Relaxed structures from a DFT study of these cases:
- the reaction O-H* + MoO2Cl2 → O-MoO2Cl* + HCl on amorphous Ta2O5 with 4.7 OH per nm²
- the reaction O-H* + MoO2Cl2 → O-MoOCl2(OH)* on amorphous Ta2O5 with 4.7 OH per nm²
- MoO2Cl2 adsorbed on amorphous Ta2O5 with 4.7 OH per nm²

They can include metastable forms and reference structures, such as a clean host or a free molecule. Learned potentials proposed many of the starting structures, and made any amorphous part.

A slab (ClH11MoO68Ta24), relaxed in r2SCAN+rVV10 with the first 49 atoms held:
105
Lattice="11.1278 0 0 -0.443 11.4116 0 0 0 30" pbc="T T F"
H 3.724 9.519 6
H 2.882 7.387 6.176
O 2.842 9.295 6.318
O 2.924 6.495 6.567
H 0.595 9.244 6.573
H 1.854 0.684 7.546
O 0.745 9.534 7.479
H 6.773 5.905 7.679
O 9.882 7.999 7.74
O 7.698 6.181 7.752
O 4.599 10.291 7.785
O 2.536 0.328 8.125
O 4.84 5.154 8.054
Ta 2.679 9.712 8.248
Ta 3.183 6.081 8.387
O 7.596 0.341 8.471
O 9.711 10.951 8.577
H 5.228 4.593 8.747
O 1.61 5.16 8.701
O 10.525 2.332 8.774
O 10.202 5.142 8.752
Ta 9.133 6.652 8.841
O 3.209 7.957 8.753
Ta 5.841 0.005 9.033
O 1.934 2.64 8.963
Ta 10.502 9.309 9.037
O 4.866 1.625 9.154
Ta 9.224 1.087 9.33
Ta 0.371 3.85 9.551
O 7.918 2.576 9.663
O 1.227 9.525 9.707
Ta 3.028 1.444 9.814
O 8.508 8.423 9.819
O 3.427 10.754 9.916
O -0.254 7.551 10.129
O 3.652 5.793 10.381
O 8.093 5.995 10.474
O 5.946 4.169 10.618
O 5.814 10.594 10.649
Ta 7.89 4.029 10.814
O 9.86 3.814 10.904
O 9.649 0.663 11.041
O 5.704 8.032 10.97
O 10.435 9.963 11.014
O 1.763 1.004 11.234
O 3.557 2.826 11.165
O 1.224 3.877 11.188
Ta 7.494 7.897 11.373
O 2.809 8.551 11.393
Ta 0.807 8.465 11.54
Ta 4.335 4.616 11.55
Ta 4.372 9.516 11.596
Ta 0.223 0.011 12.225
O 1.321 6.765 12.418
O -0.052 2.034 12.549
O 7.721 9.383 12.484
O 8.002 3.527 12.588
O 3.814 11.184 12.554
Ta 1.94 2.71 12.711
O 1.021 10.007 12.687
O 10.313 8.066 12.779
O 2.924 4.604 12.935
O 5.384 5.525 12.872
Ta 10.032 3.592 12.994
O 9.991 5.431 12.97
O 7.729 6.823 12.998
O 4.772 8.895 13.326
O 1.619 0.869 13.746
O 9.725 11.09 13.7
O 3.514 2.323 13.767
O 0.8 3.911 13.841
Ta 1.733 5.862 13.966
Ta 3.472 0.358 14.113
Ta 9.661 6.981 14.12
Ta 8.206 10.16 14.195
O 6.769 11.349 14.218
Ta 6.516 5.927 14.325
O 2.958 7.07 14.609
O 9.389 3.139 14.741
O 0.166 6.524 14.967
O 8.687 8.453 14.962
O 2.851 10.031 14.961
O 6.274 4.243 15.214
O 8.336 5.653 15.152
Ta 4.128 8.626 15.157
H 3.153 3.806 15.292
O 5.613 7.14 15.299
O 4.777 0.795 15.477
O 2.717 4.599 15.657
Ta 7.976 3.666 15.876
O 5.43 9.746 15.884
Ta 6.48 0.204 16.082
O 7.337 1.964 16.242
H 3.391 5.06 16.175
O 8.018 10.699 16.184
H 8.247 10.086 16.89
O 3.573 8.063 17.032
O 8.534 4.169 17.593
O 5.893 11.386 17.944
H 8.659 5.047 17.96
Cl 5.162 5.428 18.309
Mo 4.477 7.602 18.531
H 5.884 10.558 18.45
O 5.795 8.656 18.774
O 3.445 7.743 19.852

A slab (Cl2H12MoO68Ta24), relaxed in r2SCAN+rVV10 with the first 49 atoms held:
107
Lattice="11.1278 0 0 -0.443 11.4116 0 0 0 30" pbc="T T F"
H 3.724 9.519 6
H 2.882 7.387 6.176
O 2.842 9.295 6.318
O 2.924 6.495 6.567
H 0.595 9.244 6.573
H 1.854 0.684 7.546
O 0.745 9.534 7.479
H 6.773 5.905 7.679
O 9.882 7.999 7.74
O 7.698 6.181 7.752
O 4.599 10.291 7.785
O 2.536 0.328 8.125
O 4.84 5.154 8.054
Ta 2.679 9.712 8.248
Ta 3.183 6.081 8.387
O 7.596 0.341 8.471
O 9.711 10.951 8.577
H 5.228 4.593 8.747
O 1.61 5.16 8.701
O 10.525 2.332 8.774
O 10.202 5.142 8.752
Ta 9.133 6.652 8.841
O 3.209 7.957 8.753
Ta 5.841 0.005 9.033
O 1.934 2.64 8.963
Ta 10.502 9.309 9.037
O 4.866 1.625 9.154
Ta 9.224 1.087 9.33
Ta 0.371 3.85 9.551
O 7.918 2.576 9.663
O 1.227 9.525 9.707
Ta 3.028 1.444 9.814
O 8.508 8.423 9.819
O 3.427 10.754 9.916
O -0.254 7.551 10.129
O 3.652 5.793 10.381
O 8.093 5.995 10.474
O 5.946 4.169 10.618
O 5.814 10.594 10.649
Ta 7.89 4.029 10.814
O 9.86 3.814 10.904
O 9.649 0.663 11.041
O 5.704 8.032 10.97
O 10.435 9.963 11.014
O 1.763 1.004 11.234
O 3.557 2.826 11.165
O 1.224 3.877 11.188
Ta 7.494 7.897 11.373
O 2.809 8.551 11.393
Ta 0.81 8.47 11.534
Ta 4.329 4.614 11.551
Ta 4.383 9.496 11.616
Ta 0.215 0.016 12.225
O 1.313 6.773 12.418
O 7.696 9.39 12.484
O 3.781 11.146 12.55
O -0.053 2.04 12.553
O 8.008 3.543 12.599
Ta 1.957 2.699 12.71
O 10.291 8.078 12.742
O 1.019 10.013 12.696
O 5.379 5.553 12.843
Ta 10.026 3.596 13.005
O 2.934 4.584 12.969
O 10.031 5.433 12.991
O 7.751 6.816 12.978
O 4.779 8.889 13.346
O 3.554 2.226 13.659
O 9.699 11.089 13.685
O 1.587 0.863 13.778
O 0.807 3.9 13.856
Ta 1.679 5.828 13.96
Ta 3.432 0.31 14.099
Ta 9.652 7.023 14.108
Ta 8.172 10.183 14.185
O 6.745 11.404 14.184
Ta 6.524 5.923 14.289
O 2.99 7.003 14.583
O 9.432 3.193 14.786
O 0.159 6.613 14.944
O 8.681 8.493 14.954
O 2.879 9.97 15.003
O 8.352 5.688 15.127
O 6.314 4.259 15.195
Ta 4.063 8.503 15.172
O 5.687 7.174 15.255
O 4.76 0.764 15.44
O 5.573 9.704 15.849
Ta 8.016 3.778 15.903
O 2.206 4.84 15.852
Ta 6.506 0.357 16.019
H 1.839 3.99 16.111
O 7.338 2.044 16.214
O 8.012 10.784 16.158
H 2.939 5.085 16.48
H 5.947 9.271 16.672
H 8.257 10.215 16.895
O 3.886 8 17.029
O 8.507 4.271 17.617
Cl 4.438 5.198 17.747
O 6.307 0.039 17.857
O 6.196 8.737 18.118
H 8.049 4.853 18.261
Mo 5.047 7.464 18.439
H 5.927 10.645 18.391
Cl 6.843 6.205 19.428
O 4.203 7.876 19.818
